Relaxed structures: amorphous SiO2/HfO2 with an oxide layer of 75% Dy and 25% In

Each slab has the added oxide between SiO2 below and HfO2 above. Learned potentials melted, quenched and relaxed it. DFT then relaxed only its middle, for up to 12 steps.

A slab (Dy6Hf24In2O108Si24), relaxed in r2SCAN:
164
Lattice="10.5 0 0 0 10.5 0 0 0 29" pbc="T T F"
O 7.506 3.908 5.105
O 5.923 6.235 5.295
O 10.264 2.8 5.382
Si 8.931 3.667 5.891
O 4.933 3.802 5.938
Si 6.281 4.722 5.866
O 3.517 6.931 5.923
O 5.306 8.948 5.936
O 1.143 0.468 6.012
O 2.437 2.69 6.019
O 4.754 1.205 6.23
O 9.44 5.187 6.201
Si 5.055 7.336 6.16
Si 0.943 2.064 6.298
O 1.452 8.335 6.418
Si 3.985 2.627 6.567
O 1.377 5.684 6.743
Si 2.263 7.018 6.926
Si 4.836 10.209 6.895
Si 1.723 9.815 6.997
O 8.547 2.899 7.274
O 3.308 9.922 7.322
O 6.855 5.044 7.355
Si 10.419 5.594 7.422
O 5.298 7.05 7.747
O 0.447 2.175 7.867
O 3.798 2.827 8.171
O 10.167 6.987 8.198
O 5.816 10.239 8.201
Si 6.586 6.3 8.339
O 7.691 7.498 8.405
O 1.031 9.946 8.419
Si 9.658 3 8.452
O 2.628 7.058 8.507
O 10.247 4.505 8.604
Si 9.069 7.521 9.256
Si 6.057 0.347 9.681
Si 3.925 2.385 9.686
O 9.512 8.984 9.772
O 3.01 1.073 9.921
O 5.424 1.829 9.852
O 9.305 2.412 9.9
O 6.431 5.809 9.895
Si 0.545 9.491 9.875
O 7.626 0.462 9.95
Si 2.546 7.191 10.083
O 1.362 8.218 10.443
O 8.857 6.52 10.534
O 3.98 7.726 10.596
O 3.457 3.554 10.685
O 2.217 5.823 10.814
O 5.452 9.877 10.828
O 0.833 0.203 10.935
Si 8.379 1.508 10.934
Si 7.385 6.193 11.169
Si 2.371 0.628 11.325
O 7.256 2.544 11.499
Si 4.344 8.97 11.537
Si 2.553 4.507 11.678
O 3.037 9.799 11.915
O 6.967 7.529 11.981
O 9.151 0.855 12.167
O 1.112 4.049 12.254
O 7.415 5.052 12.292
O 2.428 1.748 12.45
Si 7.515 3.481 12.782
O 3.569 4.83 12.928
O 4.788 8.44 12.999
Dy 0.328 1.948 13.053
O 9.069 3.344 13.184
Si 6.338 8.096 13.366
In 4.328 3.081 13.763
O 6.414 3.147 13.911
Dy 10.359 4.899 13.894
O 7.12 9.376 13.934
O 4.244 1.186 14.469
O 6.074 6.913 14.474
O 0.75 0.448 14.611
O 9.675 6.936 14.649
O 1.667 6.366 14.895
O 0.809 3.341 15.024
Dy 3.875 6.352 14.981
Dy 9.283 10.058 15.1
In 2.627 0.321 15.416
Dy 5.98 0.253 15.366
O 4.218 4.285 15.476
O 8.507 4.476 15.511
O 8.011 1.263 15.567
Dy 7.795 6.452 15.702
Si 0.444 7.042 15.695
O 4.166 9.233 15.807
O 0.609 8.601 16.061
O 8.074 8.687 16.273
Hf 7.745 2.981 16.573
O 2.728 2.111 16.905
O 5.751 2.057 16.884
Hf 1.085 3.334 16.963
O 0.08 6.143 17.035
O 4.01 6.769 17.218
Hf 4.418 3.592 17.335
O 9.625 2.95 17.442
O 6.25 4.58 17.36
O 9.8 0.058 17.457
O 2.528 4.586 17.531
O 6.065 10.053 17.528
O 2.467 10.192 17.5
Hf 4.182 8.776 17.755
O 7.866 6.691 17.857
Hf 0.709 9.127 18.047
Hf 7.667 8.78 18.151
O 7.683 2.202 18.649
O 5.871 7.861 18.73
O 2.292 7.957 18.667
Hf 6.03 1.087 18.895
Hf 9.598 1.406 18.922
O 0.995 2.323 18.884
Hf 6.263 5.888 18.926
Hf 2.681 6.031 18.892
Hf 9.611 6.103 18.936
O 9.661 8.089 18.862
Hf 2.645 1.151 18.967
O 4.35 2.308 19.051
O 4.418 5.064 19.393
O 4.293 10.216 19.433
O 0.869 5.247 19.469
O 7.871 10.316 19.498
O 7.993 5.004 19.558
O 0.884 10.41 19.564
O 2.649 1.022 21.135
O 6.15 1.026 21.135
O 9.65 1.021 21.136
O 2.648 6.27 21.119
O 6.145 6.274 21.118
O 9.652 6.27 21.122
O 2.649 3.74 21.32
O 6.15 3.745 21.322
O 9.653 3.74 21.318
O 2.648 8.995 21.326
O 6.15 8.999 21.33
O 9.648 8.995 21.326
Hf 0.901 4.857 21.601
Hf 4.399 4.856 21.601
Hf 7.902 4.857 21.599
Hf 0.899 10.109 21.618
Hf 4.399 10.109 21.617
Hf 7.9 10.11 21.619
Hf 2.65 2.272 22.717
Hf 6.151 2.275 22.717
Hf 9.652 2.275 22.717
Hf 2.648 7.516 22.708
Hf 6.148 7.517 22.708
Hf 9.649 7.518 22.709
O 0.902 0.975 23.094
O 4.4 0.975 23.093
O 7.9 0.977 23.094
O 0.899 3.419 23.136
O 4.398 3.418 23.133
O 7.903 3.419 23.132
O 0.902 6.221 23.078
O 4.397 6.22 23.076
O 7.897 6.222 23.072
O 0.897 8.662 23.139
O 4.397 8.661 23.137
O 7.9 8.663 23.141

A slab (Dy6Hf24In2O108Si24), relaxed in r2SCAN:
164
Lattice="10.5 0 0 0 10.5 0 0 0 29" pbc="T T F"
O 0.204 5.249 5.125
O 2.096 7.242 5.258
O 9.776 2.42 5.38
O 7.091 1.838 5.525
O 10 7.893 5.48
O 7.37 8.236 5.463
O 4.869 7.239 5.594
O 8.949 10.359 5.589
Si 0.604 6.722 5.745
Si 8.625 1.405 6.011
Si 10.411 3.842 5.962
O 4.255 3.054 6.13
Si 3.409 7.758 6.103
Si 8.78 8.806 6.062
O 3.461 9.398 6.127
Si 6.324 7.329 6.316
Si 5.748 2.313 6.413
O 1.421 3.504 6.545
O 7.015 5.874 6.505
O 5.224 0.851 6.934
O 9.135 4.276 6.874
O 2.651 1.291 7.121
Si 2.862 2.906 7.051
Si 3.783 0.12 7.158
O 6.499 3.457 7.285
Si 7.624 4.631 7.329
O 0.657 6.54 7.363
O 3.221 7.095 7.581
O 8.755 1.414 7.655
O 8.639 8.682 7.71
O 6.136 8.044 7.779
Si 1.826 6.92 8.404
O 3.176 3.6 8.51
O 3.758 9.966 8.619
Si 7.291 8.768 8.669
O 7.843 4.937 8.892
O 7.026 10.352 8.917
Si 8.113 1.046 9.071
O 4.932 5.7 9.162
O 1.81 8.309 9.312
O 2.134 5.718 9.416
Si 3.512 4.862 9.482
O 7.314 2.332 9.555
Si 3.208 9.05 9.831
O 7.048 7.749 9.93
Si 5.576 6.979 10.042
O 4.383 7.998 10.037
O 9.267 0.586 10.087
Si 7.508 3.837 10.106
O 6.135 4.038 10.907
O 3.677 4.49 11.055
O 8.611 3.731 11.278
O 3.209 9.747 11.292
O 5.636 6.423 11.586
Si 9.51 0.267 11.651
Si 5.087 4.896 11.781
O 0.581 0.203 11.922
O 8.854 9.32 11.999
O 8.868 1.438 12.578
O 2.606 1.805 12.649
Si 8.262 2.977 12.713
Si 3.788 9.601 12.851
Si 1.583 0.692 13.084
O 4.915 0.221 13.2
O 6.77 2.592 13.239
O 4.941 4.706 13.35
O 4.103 8.1 13.353
Si 8.983 8.454 13.399
Dy 4.372 2.512 13.627
O 10.308 7.547 13.597
O 7.721 7.485 13.701
O 2.364 9.868 13.691
O 8.826 4.027 13.803
O 1.098 3.946 14.078
In 5.674 7.042 14.052
In 10.305 5.533 14.312
O 0.703 1.234 14.379
Dy 6.858 0.477 14.473
O 8.825 9.654 14.548
Si 1.247 2.719 15.054
O 2.825 2.471 15.424
O 6.215 9.028 15.433
O 5.539 2.161 15.506
O 8.243 1.706 15.602
Dy 7.429 3.834 15.572
O 6.38 5.928 15.598
Dy 2.023 8.155 15.61
O 1.134 6.241 15.794
Hf 9.802 0.523 16.036
O 9.12 5.664 16.102
Dy 8.039 7.753 16.159
O 0.213 2.564 16.31
O 0.241 9.179 16.313
O 3.613 10.401 16.427
O 3.987 7.429 16.474
Hf 4.13 1.895 16.913
Hf 4.95 9.067 17.008
O 8.4 10.048 17.295
Dy 5.262 5.703 17.581
Hf 0.189 5.867 17.573
O 4.054 3.843 17.671
O 6.826 4.061 17.677
O 1.444 4.245 17.838
O 5.762 0.458 17.93
O 0.197 0.656 17.946
O 1.441 7.591 17.934
O 6.535 7.722 17.867
O 9.261 7.379 18.212
Hf 0.126 2.675 18.436
Hf 0.014 9.181 18.442
O 9.465 4.439 18.596
O 3.492 1.724 18.884
Hf 7.684 0.417 19.029
O 3.938 9.042 18.969
O 8.796 2.083 19.113
Hf 2.783 4.14 19.306
O 3.873 5.942 19.27
Hf 7.685 3.847 19.392
Hf 7.685 7.716 19.521
Hf 4.592 0.326 19.604
Hf 2.617 7.513 19.587
O 8.904 9.418 19.725
O 6.427 2.102 19.923
O 1.36 2.657 19.924
O 1.425 5.812 19.91
O 6.99 5.799 19.871
O 1.326 9.147 19.95
O 6.426 9.438 19.958
O 4.964 0.551 21.572
O 10.215 0.552 21.57
O 10.214 4.05 21.568
O 4.964 4.051 21.573
O 4.964 7.55 21.569
O 10.213 7.556 21.57
O 7.493 0.548 21.77
O 2.243 0.555 21.765
O 7.491 4.047 21.767
O 2.243 4.054 21.767
O 2.242 7.556 21.762
O 7.492 7.552 21.768
Hf 1.128 2.304 22.053
Hf 6.377 2.298 22.056
Hf 1.128 5.805 22.05
Hf 6.378 5.799 22.055
Hf 1.125 9.305 22.051
Hf 6.377 9.3 22.056
Hf 8.965 0.55 23.158
Hf 3.711 0.552 23.156
Hf 8.965 4.049 23.154
Hf 3.714 4.053 23.158
Hf 3.712 7.553 23.153
Hf 8.964 7.553 23.156
O 5.008 2.3 23.53
O 10.259 2.304 23.526
O 5.01 5.804 23.529
O 10.261 5.804 23.523
O 5.002 9.3 23.524
O 10.256 9.305 23.526
O 2.567 2.304 23.582
O 7.818 2.301 23.584
O 2.568 5.805 23.577
O 7.82 5.799 23.578
O 2.561 9.304 23.581
O 7.813 9.301 23.589

A slab (Dy6Hf24In2O108Si24), relaxed in r2SCAN:
164
Lattice="10.5 0 0 0 10.5 0 0 0 29" pbc="T T F"
O 5.003 0.852 5.249
O 7.592 0.254 5.258
O 8.409 8.034 5.263
O 2.281 0.068 5.535
O 10.147 10.115 5.484
O 7.334 5.437 5.636
O 4.732 4.597 5.698
O 6.743 2.852 5.804
Si 8.635 9.6 5.786
Si 6.46 1.243 5.919
Si 3.574 0.929 6.047
O 3.147 2.494 6.002
O 2.041 4.934 5.972
O 9.927 5.965 6.069
Si 8.407 6.592 6.094
Si 6.264 4.363 6.254
Si 3.355 4.049 6.387
Si 0.918 10.482 6.433
Si 0.693 5.272 6.84
O 0.814 1.424 7.155
O 8.428 9.501 7.395
O 3.861 0.274 7.523
O 6.341 0.931 7.511
O 0.218 3.897 7.504
O 7.872 6.981 7.586
O 0.94 9.397 7.637
O 5.873 8.886 7.702
O 6.105 4.55 7.885
O 3.555 4.084 8.012
O 1.153 6.205 8.067
Si 7.405 8.448 8.091
Si 0.314 2.493 8.245
Si 5.293 10.36 8.163
O 9.287 2.164 8.639
Si 4.897 4.13 8.926
Si 0.931 9.572 9.277
O 1.242 2.543 9.551
Si 0.991 6.612 9.61
O 7.492 8.21 9.668
O 5.325 10.435 9.736
O 0.309 8.116 9.759
O 10.22 0.037 9.931
Si 8.97 1.206 9.923
O 5.056 2.856 9.882
O 4.77 5.437 9.88
O 2.334 9.836 10.004
O 7.698 0.295 10.138
O 2.476 6.756 10.18
O 0.048 5.67 10.529
Si 3.518 5.72 10.845
O 3.171 1.575 11.029
Si 2.018 2.737 10.972
O 2.728 4.236 11.002
Dy 8.848 8.729 11.053
O 8.972 2.186 11.249
Si 6.063 10.424 11.217
Si 3.078 10.457 11.384
Si 5.401 2.842 11.477
O 6.721 3.832 11.491
O 6.059 1.424 11.903
O 4.554 9.904 11.857
Si 8.063 3.239 12.104
Si 10.115 5.733 12.129
O 1.115 2.672 12.27
O 3.89 6.147 12.315
O 7.218 9.68 12.266
O 9.031 4.499 12.414
O 9.393 7.128 12.431
O 2.062 10.31 12.598
O 4.543 3.203 12.808
O 0.773 5.257 13.123
Dy 2.918 4.731 13.492
O 7.872 2.539 13.594
In 8.257 0.372 13.733
Dy 10.336 3.177 13.946
O 10.1 0.893 14.417
Dy 1.873 0.369 14.581
Dy 5.45 2.235 14.636
O 6.55 0.15 14.874
O 1.714 2.916 14.923
O 1.978 8.81 15.01
O 2.187 6.044 15.287
O 4.394 4.146 15.432
O 7.802 8.42 15.458
O 4.001 1.086 15.687
O 9.508 4.65 15.74
In 8.551 6.522 15.674
O 5.159 8.228 15.696
Si 6.424 9.251 15.728
Si 1.651 7.49 15.805
O 0.008 7.48 16.154
Dy 2.281 4.177 16.464
O 6.819 5.743 16.913
O 6.078 2.571 17.091
Hf 5.318 4.505 17.198
O 2.337 7.641 17.327
O 6.131 9.87 17.27
Hf 4.459 8.031 17.544
Hf 4.611 1.086 17.644
O 0.714 9.944 17.619
O 8.679 2.585 17.691
Hf 9.737 4.37 17.732
O 0.72 2.79 17.787
O 3.571 2.899 17.806
O 4.022 5.949 17.838
O 3.571 9.837 17.777
O 8.731 9.841 17.825
O 8.993 6.38 17.869
Hf 10 8.227 18.023
O 1.004 5.282 18.068
Hf 9.99 1.019 18.197
O 6.118 7.846 18.852
Hf 7.224 2.656 19.121
O 6.173 4.437 19.138
Hf 7.354 6.215 19.103
Hf 2.332 6.338 19.144
Hf 7.202 9.7 19.125
O 6.079 0.981 19.223
Hf 2.081 9.699 19.161
Hf 2.188 2.636 19.279
O 0.852 7.974 19.431
O 0.872 0.971 19.611
O 3.392 1.023 19.585
O 8.698 4.459 19.571
O 3.447 8.044 19.649
O 8.596 1.008 19.703
O 8.536 8.044 19.661
O 2.973 4.48 19.767
O 2.173 2.747 21.301
O 7.421 2.75 21.312
O 2.17 6.251 21.305
O 7.417 6.253 21.318
O 2.168 9.742 21.301
O 7.416 9.746 21.314
O 4.701 2.746 21.502
O 9.948 2.748 21.506
O 4.7 6.246 21.499
O 9.946 6.248 21.506
O 4.697 9.744 21.507
O 9.944 9.743 21.51
Hf 3.588 0.994 21.784
Hf 8.836 0.996 21.796
Hf 3.586 4.495 21.784
Hf 8.834 4.496 21.798
Hf 3.583 7.994 21.787
Hf 8.83 7.996 21.8
Hf 0.926 2.744 22.889
Hf 6.171 2.744 22.895
Hf 0.921 6.245 22.892
Hf 6.165 6.245 22.899
Hf 0.924 9.742 22.891
Hf 6.169 9.744 22.899
O 2.219 0.992 23.255
O 5.024 0.996 23.318
O 7.466 0.997 23.267
O 10.279 0.996 23.318
O 2.219 4.491 23.258
O 5.023 4.498 23.315
O 7.466 4.493 23.273
O 10.278 4.498 23.32
O 2.219 7.997 23.265
O 5.022 7.992 23.318
O 7.466 8 23.278
O 10.277 7.992 23.322

A slab (Dy6Hf24In2O108Si24), relaxed in r2SCAN:
164
Lattice="10.5 0 0 0 10.5 0 0 0 29" pbc="T T F"
O 1.678 7.81 5.029
O 2.26 10.498 5.262
O 1.025 2.388 5.472
O 1.518 5.007 5.527
O 9.948 6.637 5.494
O 4.038 8.484 5.681
O 7.526 5.428 5.8
Si 1.042 6.544 5.811
Si 2.509 8.99 5.787
Si 2.102 1.363 6.137
O 3.497 2.172 6.127
O 5.747 3.474 6.202
Si 0.705 3.779 6.247
O 9.637 4.157 6.22
O 5.216 6.1 6.162
O 5.687 0.768 6.287
Si 9.001 5.64 6.349
Si 6.244 4.941 6.648
Si 4.978 2.168 6.742
Si 4.938 7.596 6.69
O 6.199 8.6 6.962
O 2.074 9.091 7.34
O 1.365 6.654 7.41
Si 6.011 10.142 7.428
O 1.629 1.094 7.686
O 0.963 3.523 7.849
O 8.922 6.267 7.841
O 7.383 0.137 8.096
O 9.574 1.588 8.145
O 4.189 7.248 8.058
O 6.573 4.87 8.255
Si 1.471 7.997 8.335
O 4.911 2.234 8.385
Si 0.591 2.062 8.489
O 4.709 10.22 8.454
O 10.448 8.305 8.762
Si 8.236 1.189 8.964
Si 9.413 7.084 9.14
O 7.456 2.576 9.161
Si 4.652 1.038 9.47
Si 6.885 4 9.586
Si 3.845 7.202 9.593
O 2.351 7.884 9.716
O 8.157 7.692 10.008
O 0.782 1.942 10.057
O 3.24 1.231 10.169
O 3.675 5.742 10.25
O 10.177 6.087 10.206
O 8.704 0.528 10.367
O 8.024 4.73 10.446
O 5.019 7.999 10.364
O 5.551 3.953 10.503
O 5.809 1.024 10.598
Si 1.895 1.313 11.054
Si 4.564 4.906 11.336
Si 9.287 5.246 11.301
Si 8.187 7.838 11.632
O 1.598 10.376 11.717
Si 8.776 0.105 11.929
Si 5.228 7.724 11.955
O 9.22 9.011 12.028
O 5.448 6.063 12.136
Si 6.132 1.315 12.21
O 9.961 4.096 12.168
O 1.833 2.298 12.329
O 8.623 6.407 12.31
O 3.679 4.166 12.415
O 6.758 8.119 12.353
Dy 1.885 8.223 12.385
O 7.273 0.172 12.529
O 6.909 2.676 12.679
O 9.768 0.965 12.844
O 4.001 8.239 12.778
O 1.335 6.281 12.895
O 4.72 1.186 12.958
In 1.525 4.322 13.046
Dy 8.882 2.828 13.74
Dy 1.314 0.78 13.892
In 4.372 2.889 14.045
Dy 6.698 6.082 14.14
O 1.3 9.159 14.242
O 2.366 3.09 14.644
O 5.38 4.511 14.95
O 7.969 4.487 14.884
O 0.036 4.147 15.017
O 10.308 1.602 15.393
O 8.882 7.086 15.44
O 6.245 7.643 15.416
O 5.108 1.895 15.786
O 7.874 1.907 15.753
Dy 0.229 8.309 15.847
O 8.868 9.975 16.023
Hf 6.519 3.356 16.184
Hf 1.304 3.006 16.298
Hf 9.337 5.251 16.253
Si 9.113 1.068 16.397
O 1.99 1.129 16.509
Hf 7.592 8.441 16.501
O 0.651 6.353 16.7
O 7.62 4.734 17.371
Dy 5.018 0.653 17.52
O 2.584 3.828 17.673
O 10.422 4.064 17.702
O 0.347 9.381 17.737
O 6.434 9.448 17.801
O 9.44 1.522 17.931
O 3.25 9.434 17.93
O 6.047 2.792 18.075
O 8.587 7.696 18.141
Hf 1.796 0.254 18.295
Hf 1.572 5.61 18.322
O 3.283 6.523 18.532
O 3.612 1.305 18.956
Hf 6.61 4.448 19.203
O 6.352 6.423 19.193
Hf 10.063 2.952 19.395
Hf 10.069 8.477 19.393
O 1.202 1.814 19.457
O 0.901 7.02 19.523
Hf 3.068 8.189 19.51
Hf 6.675 8.296 19.527
Hf 3.068 3.058 19.563
O 8.411 4.043 19.995
O 4.714 4.144 20.02
O 1.278 4.262 19.972
O 4.85 9.049 20.022
O 1.414 9.506 20.012
O 8.349 9.359 20.081
O 3.072 2.916 21.674
O 6.574 2.916 21.675
O 10.075 2.918 21.677
O 3.074 8.166 21.663
O 6.571 8.169 21.663
O 10.074 8.171 21.661
O 3.073 0.192 21.857
O 6.573 0.193 21.861
O 10.073 0.197 21.859
O 3.074 5.44 21.868
O 6.575 5.441 21.867
O 10.074 5.443 21.857
Hf 1.323 9.578 22.145
Hf 4.822 9.576 22.143
Hf 8.323 9.579 22.144
Hf 1.323 4.326 22.158
Hf 4.824 4.326 22.159
Hf 8.324 4.325 22.159
Hf 3.074 6.915 23.25
Hf 6.575 6.915 23.249
Hf 10.074 6.913 23.244
Hf 3.074 1.658 23.253
Hf 6.574 1.658 23.255
Hf 10.074 1.659 23.257
O 1.325 2.952 23.63
O 4.822 2.952 23.628
O 8.322 2.951 23.631
O 1.322 8.204 23.615
O 4.822 8.205 23.616
O 8.32 8.204 23.613
O 1.323 0.509 23.675
O 4.822 0.51 23.673
O 8.323 0.509 23.677
O 1.319 5.764 23.679
O 4.824 5.765 23.682
O 8.327 5.766 23.679

A slab (Dy6Hf24In2O108Si24), relaxed in r2SCAN:
164
Lattice="10.5 0 0 0 10.5 0 0 0 29" pbc="T T F"
O 5.72 2.302 5.145
O 0.426 2.668 5.08
O 3.056 2.138 5.202
O 8.345 2.953 5.233
O 6.562 4.777 5.711
Si 6.883 3.196 5.84
Si 9.728 3.36 5.941
Si 4.426 1.811 5.993
Si 1.737 2.535 6.036
O 4.343 6.039 6.035
O 10.031 4.957 6.066
O 3.531 8.483 6.113
O 1.696 6.511 6.214
O 4.562 0.267 6.37
Si 3.181 6.99 6.615
O 1.871 3.975 6.804
Si 5.746 5.693 6.76
Si 0.891 5.282 6.906
O 1.403 1.349 7.112
O 6.633 6.939 7.248
Si 4.098 9.515 7.236
O 4.299 2.592 7.416
O 6.863 2.815 7.435
O 9.836 2.84 7.495
O 9.449 0.381 7.97
Si 0.095 1.511 8.068
O 5.412 4.876 8.121
O 5.341 8.984 8.125
Si 5.512 3.273 8.235
O 3.284 7.019 8.25
O 7.892 8.933 8.297
O 0.522 5.616 8.444
O 2.936 9.624 8.388
Si 6.588 8.017 8.452
Si 8.441 10.216 9.047
Si 2.803 8.252 9.232
O 7.215 0.692 9.374
O 1.255 7.949 9.549
O 0.595 1.565 9.577
O 5.603 2.768 9.744
Si 0.55 6.515 9.81
O 6.561 7.322 9.887
Si 6.553 1.675 10.478
O 9.675 7.031 10.546
O 9.038 9.64 10.468
O 3.667 8.271 10.58
O 1.372 5.675 10.935
Si 1.115 1.335 11.084
O 7.833 2.482 11.119
O 2.255 2.485 11.292
Si 6.645 6.771 11.372
Si 9.324 8.371 11.433
O 5.694 0.903 11.556
O 6.98 5.25 11.555
O 1.681 10.45 11.57
O 3.725 4.634 11.787
O 10.324 1.728 12.009
Si 3.977 8.075 12.148
Si 2.394 5.548 12.164
O 5.382 7.302 12.222
O 7.85 7.737 12.2
Si 8.792 2.069 12.347
Si 3.05 3.255 12.425
O 2.788 7.03 12.721
O 10.162 8.857 12.692
O 8.069 0.854 13.137
O 3.922 9.36 13.095
O 1.906 4.312 13.215
O 8.974 3.378 13.299
In 7.182 4.474 13.422
O 3.832 2.371 13.492
Dy 5.664 0.588 13.607
Dy 1.699 9.595 13.553
Si 7.355 7.737 13.949
O 10.245 5.702 14.196
O 6.749 9.188 14.193
O 6.792 6.302 14.29
O 6.464 2.791 14.358
Dy 9.105 10.132 14.513
Dy 0.114 3.684 14.739
O 0.531 0.633 14.755
O 8.766 7.887 14.769
O 0.782 8.025 15.053
Si 10.062 6.935 15.157
Dy 4.081 2.969 15.625
O 2.543 9.848 15.772
O 1.858 2.739 15.924
O 5.27 1.21 15.977
O 8.607 0.952 16.137
O 8.851 3.904 16.148
Hf 7.294 2.661 16.245
O 5.684 4.252 16.32
O 2.39 6.147 16.413
Hf 1.485 0.889 16.608
O 9.813 6.547 16.708
Hf 1.934 8.182 16.754
O 0.356 9.435 17.538
O 3.747 8.692 17.724
Dy 5.199 10.472 17.804
O 7.098 1.369 17.94
O 3.69 3.778 17.881
O 7.348 9.308 17.879
O 0.142 1.544 18.02
Hf 8.874 5.322 18.003
Hf 8.868 0.256 18.099
O 3.085 1.163 18.089
O 7.288 3.85 18.131
Hf 2.17 5.214 18.075
O 0.245 4.452 18.21
Hf 5.492 4.982 18.154
O 6.855 6.435 18.265
O 1.683 7.104 18.688
O 3.944 6.077 18.988
O 9.1 6.854 19.317
Hf 7.347 8.051 19.396
Hf 3.688 2.487 19.48
Hf 10.489 2.871 19.537
In 0.162 8.281 19.487
Hf 7.079 2.486 19.631
Hf 3.554 7.981 19.55
O 5.321 1.335 19.65
O 8.866 1.504 19.736
O 5.428 8.85 19.907
O 8.906 9.389 19.941
O 1.939 3.605 19.969
O 5.41 3.895 19.954
O 8.901 4.043 20.01
O 2.003 9.213 20.092
O 0.172 2.723 21.677
O 3.674 2.723 21.674
O 7.182 2.72 21.677
O 0.172 7.974 21.666
O 3.673 7.975 21.667
O 7.177 7.97 21.669
O 0.172 0.001 21.861
O 3.676 0.001 21.863
O 0.17 5.248 21.869
O 3.672 5.247 21.87
O 7.175 5.247 21.87
O 7.175 10.498 21.858
Hf 1.922 9.386 22.147
Hf 8.923 9.38 22.147
Hf 1.92 4.133 22.16
Hf 5.423 4.135 22.161
Hf 8.922 4.13 22.164
Hf 5.424 9.384 22.151
Hf 0.172 1.466 23.257
Hf 3.675 1.469 23.256
Hf 7.176 1.463 23.256
Hf 0.171 6.722 23.253
Hf 3.67 6.723 23.253
Hf 7.173 6.72 23.256
O 1.924 2.76 23.631
O 5.422 2.761 23.631
O 8.924 2.757 23.639
O 1.919 8.014 23.619
O 5.419 8.015 23.625
O 8.923 8.012 23.625
O 1.923 0.319 23.676
O 5.427 0.319 23.679
O 8.921 0.314 23.677
O 1.92 5.573 23.684
O 5.422 5.575 23.683
O 8.92 5.571 23.686

A slab (Dy6Hf24In2O108Si24), relaxed in r2SCAN:
164
Lattice="10.5 0 0 0 10.5 0 0 0 29" pbc="T T F"
O 8.34 2.939 5.148
O 9.342 5.638 5.387
O 2.795 9.296 5.578
O 4.373 0.968 5.736
O 0.444 3.66 5.746
O 0.24 7.899 5.712
Si 9.357 4.074 5.834
O 2.63 5.498 5.852
O 7.881 7.636 6.109
O 5.598 9.187 6.158
O 5.832 3.13 6.276
Si 9.432 7.019 6.255
Si 4.148 9.952 6.284
O 2.979 3.093 6.353
O 5.072 6.774 6.446
Si 1.805 4.212 6.478
Si 1.552 8.604 6.451
Si 4.413 2.364 6.584
Si 7.42 2.819 6.556
Si 6.339 7.835 6.722
Si 3.541 6.37 6.901
O 8.438 3.956 7.232
O 2.469 7.542 7.315
O 0.802 9.751 7.314
O 7.462 1.465 7.489
O 9.897 6.681 7.795
O 1.189 4.68 7.935
O 3.784 10.035 7.876
O 4.423 2.023 8.173
O 3.766 5.393 8.175
O 6.7 7.83 8.3
O 9.77 1.144 8.54
Si 0.62 0.262 8.554
O 1.883 1.278 8.554
Si 3.447 0.871 8.738
Si 0.252 5.694 8.796
Si 8.202 1.289 8.944
O 5.666 4.052 9.478
Si 4.542 5.217 9.615
O 7.676 5.625 9.643
Si 6.828 7.037 9.707
O 0.576 9.643 9.712
O 7.761 10.482 9.731
O 7.941 2.723 9.766
O 5.292 6.597 10.023
Si 7.15 4.132 10.162
O 3.637 0.575 10.307
O 0.162 5.661 10.3
O 7.407 8.083 10.785
O 3.605 4.855 10.886
Si 7.78 9.644 11.155
Si 0.379 9.344 11.265
Si 3.157 0.019 11.742
O 0.928 7.891 11.671
O 9.353 9.599 11.697
O 7.107 4.191 11.781
O 3.715 9 11.88
O 1.487 10.391 11.92
O 6.792 10.356 12.147
O 10.146 2.08 12.45
Si 3.527 5.234 12.467
In 8.399 2.865 12.733
O 1.962 5.56 12.743
O 4.417 6.621 12.783
O 3.513 0.985 12.959
Si 1.167 6.956 12.967
Si 3.836 8.098 13.224
O 4.238 4.203 13.488
O 10.216 6.704 13.589
Dy 1.117 1.304 13.707
Dy 5.669 0.553 13.912
O 2.312 7.813 13.87
O 7.046 2.266 14.15
Dy 6.278 5.268 14.158
O 8.564 4.491 14.278
O 4.662 8.904 14.332
Si 9.273 5.935 14.684
O 7.907 6.807 14.889
O 7.308 9.899 14.944
O 1.632 2.957 15.034
O 9.739 0.789 15.352
In 3.822 3.223 15.389
O 1.755 10.463 15.417
O 5.273 6.684 15.572
O 4.788 1.513 15.744
O 10.342 5.548 15.83
Si 8.52 10.372 15.916
O 6.089 4.247 16.04
Hf 6.532 8.186 16.017
Dy 7.985 2.94 16.061
Dy 3.164 8.704 16.308
Hf 1.245 4.349 16.542
O 3.218 4.91 16.481
O 8.759 8.935 16.661
Hf 1.022 1.101 16.851
O 5.225 9.436 16.927
O 10.226 2.9 17.044
O 7.852 0.815 17.108
O 2.495 2.502 17.361
O 1.492 7.613 17.386
Hf 5.101 5.579 17.454
O 6.695 7.084 17.677
O 2.574 10.373 17.816
Dy 4.6 0.938 17.857
O 3.908 7.096 17.888
Hf 10.239 8.288 18.018
O 9.344 6.599 18.148
O 7.92 3.389 18.202
O 10.405 10.45 18.185
O 4.78 3.331 18.466
O 1.083 4.529 18.596
Hf 8.024 0.179 19.101
Hf 9.897 3.365 19.052
O 6.33 1.195 19.282
Hf 2.737 3.311 19.282
O 6.218 5.282 19.303
Hf 7.798 6.643 19.312
Hf 2.506 7.134 19.306
O 0.984 1.98 19.422
Hf 6.509 3.304 19.553
O 8.477 8.707 19.618
Hf 1.699 10.428 19.605
O 0.853 8.527 19.716
O 3.461 1.466 19.887
O 8.934 1.694 19.911
O 3.347 5.223 19.858
O 3.4 8.773 19.925
O 8.918 4.961 19.971
O 2.307 3.387 21.515
O 7.559 3.387 21.505
O 2.308 6.886 21.516
O 7.559 6.886 21.505
O 2.307 10.388 21.516
O 7.558 10.388 21.506
O 4.833 3.382 21.71
O 10.086 3.384 21.705
O 4.833 6.881 21.709
O 10.086 6.884 21.703
O 4.833 10.382 21.71
O 10.085 10.382 21.707
Hf 3.72 1.633 22.002
Hf 8.972 1.633 21.99
Hf 3.72 5.132 22.002
Hf 8.972 5.133 21.99
Hf 3.721 8.632 22
Hf 8.973 8.632 21.99
Hf 1.055 3.382 23.098
Hf 6.309 3.381 23.092
Hf 1.054 6.882 23.097
Hf 6.309 6.881 23.091
Hf 1.055 10.381 23.098
Hf 6.309 10.381 23.092
O 2.349 1.636 23.474
O 5.162 1.631 23.523
O 7.602 1.635 23.462
O 10.409 1.632 23.518
O 2.349 5.133 23.473
O 5.162 5.132 23.523
O 7.602 5.134 23.46
O 10.408 5.134 23.519
O 2.35 8.635 23.472
O 5.162 8.631 23.523
O 7.601 8.634 23.46
O 10.408 8.631 23.52
